Relaxed structures: P-6m2 WC(10-10) on F-43m GaSb(110)

10 cells of WC(10-10) on 3 of GaSb(110), with [1-216] along [001]; the film is strained by +0.5% and −4.2% in the plane and +1.1% along its normal. The learned potential PET-MAD placed the film on the substrate, for up to three pairs of terminations. DFT then relaxed up to 6 Å on each side of the interface, with the rest of the substrate held and the rest of the film rigid, and the same atoms of each slab alone.

The interface (50 C, 33 Ga, 33 Sb and 50 W atoms), relaxed in r2SCAN+rVV10:
166
Lattice="0 6.1097 0 -12.9606 0 0 0 0 48" pbc="T T F"
Sb -10.806 1.736 6.654
Sb -6.486 1.736 6.654
Sb -2.165 1.736 6.654
Ga -8.648 0.458 7.434
Ga -4.328 0.458 7.434
Ga -0.007 0.458 7.434
Ga -10.796 3.026 8.991
Ga -6.476 3.026 8.991
Ga -2.155 3.026 8.991
Sb -12.958 4.568 9.119
Sb -8.637 4.568 9.119
Sb -4.317 4.568 9.119
Sb -10.797 1.552 11.226
Sb -6.477 1.552 11.226
Sb -2.157 1.552 11.226
Ga -12.958 0.015 11.262
Ga -8.637 0.015 11.262
Ga -4.317 0.015 11.262
Ga -10.8 3.055 13.408
Ga -6.48 3.055 13.408
Ga -2.16 3.055 13.408
Sb -8.64 4.582 13.408
Sb -4.32 4.582 13.408
Sb 0 4.582 13.408
Ga -8.64 0 15.568
Ga -4.32 0 15.568
Ga 0 0 15.568
Sb -10.8 1.527 15.568
Sb -6.48 1.527 15.568
Sb -2.16 1.527 15.568
Ga -10.8 3.055 17.728
Ga -6.48 3.055 17.728
Ga -2.16 3.055 17.728
Sb -8.64 4.582 17.728
Sb -4.32 4.582 17.728
Sb 0 4.582 17.728
Ga -8.64 0 19.888
Ga -4.32 0 19.888
Ga 0 0 19.888
Sb -10.8 1.527 19.888
Sb -6.48 1.527 19.888
Sb -2.16 1.527 19.888
Ga -10.8 3.055 22.048
Ga -6.48 3.055 22.048
Ga -2.16 3.055 22.048
Sb -8.64 4.582 22.048
Sb -4.32 4.582 22.048
Sb 0 4.582 22.048
Ga -12.927 0.026 24.198
Ga -4.315 0.017 24.202
Sb -10.758 1.545 24.223
Sb -6.509 1.524 24.204
Sb -2.161 1.499 24.181
Ga -8.661 6.09 24.236
Ga -6.588 3.306 26.148
Sb -12.882 4.373 26.187
Ga -2.161 3.038 26.313
Sb -4.315 4.566 26.321
Ga -10.684 2.955 26.485
Sb -8.722 4.763 26.555
Sb -2.088 1.2 28.224
Sb -6.186 1.82 28.255
Ga -4.354 6.106 28.42
Ga -0.275 5.441 28.484
Sb -11.408 1.366 28.608
Ga -7.887 6.007 28.813
C -1.952 1.209 30.402
C -12.286 2.376 30.376
C -5.855 2.376 30.359
C -7.136 4.862 30.393
C -0.63 4.867 30.369
C -4.523 6.042 30.408
C -8.429 1.12 30.459
C -9.709 3.621 30.518
C -3.241 3.625 30.524
C -11.023 6.054 30.534
W -12.951 0.571 31.221
W -6.485 0.554 31.223
W -10.35 1.787 31.209
W -3.891 1.803 31.186
W -7.809 3.008 31.159
W -1.296 3.035 31.16
W -11.642 4.229 31.188
W -5.189 4.221 31.161
W -9.086 5.438 31.242
W -2.594 5.441 31.184
C -9.72 0.564 32.901
C -3.238 0.566 32.858
C -7.134 1.789 32.87
C -0.647 1.791 32.861
C -11.013 3.008 32.885
C -4.543 3.008 32.862
C -8.417 4.218 32.89
C -1.936 4.23 32.863
C -12.308 5.446 32.882
C -5.828 5.446 32.865
W -11.664 1.174 33.739
W -5.182 1.174 33.728
W -9.066 2.396 33.742
W -2.591 2.397 33.721
W -6.478 3.618 33.726
W -0.001 3.616 33.73
W -10.369 4.837 33.745
W -3.885 4.841 33.721
W -7.772 6.061 33.74
W -1.294 6.063 33.728
C -8.422 1.173 35.415
C -1.941 1.173 35.415
C -12.31 2.395 35.415
C -5.83 2.395 35.415
C -9.718 3.617 35.415
C -3.237 3.617 35.415
C -7.126 4.839 35.415
C -0.645 4.839 35.415
C -11.014 6.061 35.415
C -4.533 6.061 35.415
W -6.48 0.563 36.273
W 0 0.563 36.273
W -10.368 1.785 36.273
W -3.888 1.785 36.273
W -7.776 3.007 36.273
W -1.296 3.007 36.273
W -11.664 4.229 36.273
W -5.184 4.229 36.273
W -9.072 5.451 36.273
W -2.592 5.451 36.273
C -9.722 0.563 37.959
C -3.241 0.563 37.959
C -7.129 1.784 37.959
C -0.649 1.784 37.959
C -11.018 3.006 37.959
C -4.537 3.006 37.959
C -8.425 4.228 37.959
C -1.945 4.228 37.959
C -12.314 5.45 37.959
C -5.833 5.45 37.959
W -11.665 1.174 38.83
W -5.184 1.174 38.83
W -9.073 2.396 38.83
W -2.592 2.396 38.83
W -6.481 3.618 38.83
W 0 3.618 38.83
W -10.369 4.84 38.83
W -3.888 4.84 38.83
W -7.777 6.062 38.83
W -1.296 6.062 38.83
C -8.427 1.17 40.531
C -1.947 1.17 40.531
C -12.315 2.392 40.531
C -5.835 2.392 40.531
C -9.723 3.614 40.531
C -3.243 3.614 40.531
C -7.131 4.836 40.531
C -0.651 4.836 40.531
C -11.019 6.058 40.531
C -4.539 6.058 40.531
W -6.482 0.56 41.298
W -0.002 0.56 41.298
W -10.37 1.782 41.298
W -3.89 1.782 41.298
W -7.778 3.004 41.298
W -1.298 3.004 41.298
W -11.666 4.226 41.298
W -5.186 4.226 41.298
W -9.074 5.448 41.298
W -2.594 5.448 41.298

The strained slab of P-6m2 WC(10-10) alone (50 C and 50 W atoms), relaxed in r2SCAN+rVV10:
100
Lattice="0 6.1097 0 -12.9606 0 0 0 0 24" pbc="T T F"
C -8.42 1.186 6.601
C -1.94 1.186 6.601
C -12.308 2.408 6.601
C -5.828 2.408 6.601
C -9.716 3.63 6.601
C -3.236 3.63 6.601
C -7.124 4.852 6.601
C -0.644 4.852 6.601
C -11.012 6.074 6.601
C -4.532 6.074 6.601
W -12.957 0.575 7.25
W -6.476 0.575 7.25
W -10.364 1.797 7.25
W -3.884 1.797 7.25
W -7.772 3.019 7.25
W -1.292 3.019 7.25
W -11.661 4.241 7.25
W -5.18 4.241 7.25
W -9.068 5.463 7.25
W -2.588 5.463 7.25
C -9.717 0.575 8.965
C -3.236 0.575 8.965
C -7.125 1.796 8.965
C -0.644 1.796 8.965
C -11.013 3.018 8.965
C -4.532 3.018 8.965
C -8.421 4.24 8.965
C -1.94 4.24 8.965
C -12.309 5.462 8.965
C -5.829 5.462 8.965
W -11.661 1.186 9.815
W -5.18 1.186 9.815
W -9.069 2.408 9.815
W -2.588 2.408 9.815
W -12.957 3.63 9.815
W -6.476 3.63 9.815
W -10.365 4.852 9.815
W -3.884 4.852 9.815
W -7.772 6.074 9.815
W -1.292 6.074 9.815
C -8.42 1.185 11.499
C -1.94 1.185 11.499
C -12.308 2.407 11.499
C -5.828 2.407 11.499
C -9.716 3.629 11.499
C -3.235 3.629 11.499
C -7.124 4.851 11.499
C -0.643 4.851 11.499
C -11.012 6.073 11.499
C -4.532 6.073 11.499
W -12.958 0.576 12.358
W -6.478 0.576 12.358
W -10.366 1.798 12.358
W -3.886 1.798 12.358
W -7.774 3.019 12.358
W -1.294 3.019 12.358
W -11.662 4.241 12.358
W -5.182 4.241 12.358
W -9.07 5.463 12.358
W -2.59 5.463 12.358
C -9.72 0.575 14.044
C -3.239 0.575 14.044
C -7.128 1.797 14.044
C -0.647 1.797 14.044
C -11.016 3.019 14.044
C -4.535 3.019 14.044
C -8.424 4.24 14.044
C -1.943 4.24 14.044
C -12.312 5.463 14.044
C -5.831 5.463 14.044
W -11.663 1.186 14.915
W -5.183 1.186 14.915
W -9.071 2.408 14.915
W -2.59 2.408 14.915
W -12.959 3.63 14.915
W -6.479 3.63 14.915
W -10.367 4.852 14.915
W -3.886 4.852 14.915
W -7.775 6.074 14.915
W -1.294 6.074 14.915
C -8.425 1.182 16.616
C -1.945 1.182 16.616
C -12.313 2.404 16.616
C -5.833 2.404 16.616
C -9.721 3.626 16.616
C -3.241 3.626 16.616
C -7.129 4.848 16.616
C -0.649 4.848 16.616
C -11.017 6.07 16.616
C -4.537 6.07 16.616
W -6.48 0.573 17.383
W 0 0.573 17.383
W -10.368 1.794 17.383
W -3.888 1.794 17.383
W -7.776 3.017 17.383
W -1.296 3.017 17.383
W -11.665 4.238 17.383
W -5.184 4.238 17.383
W -9.072 5.46 17.383
W -2.592 5.46 17.383
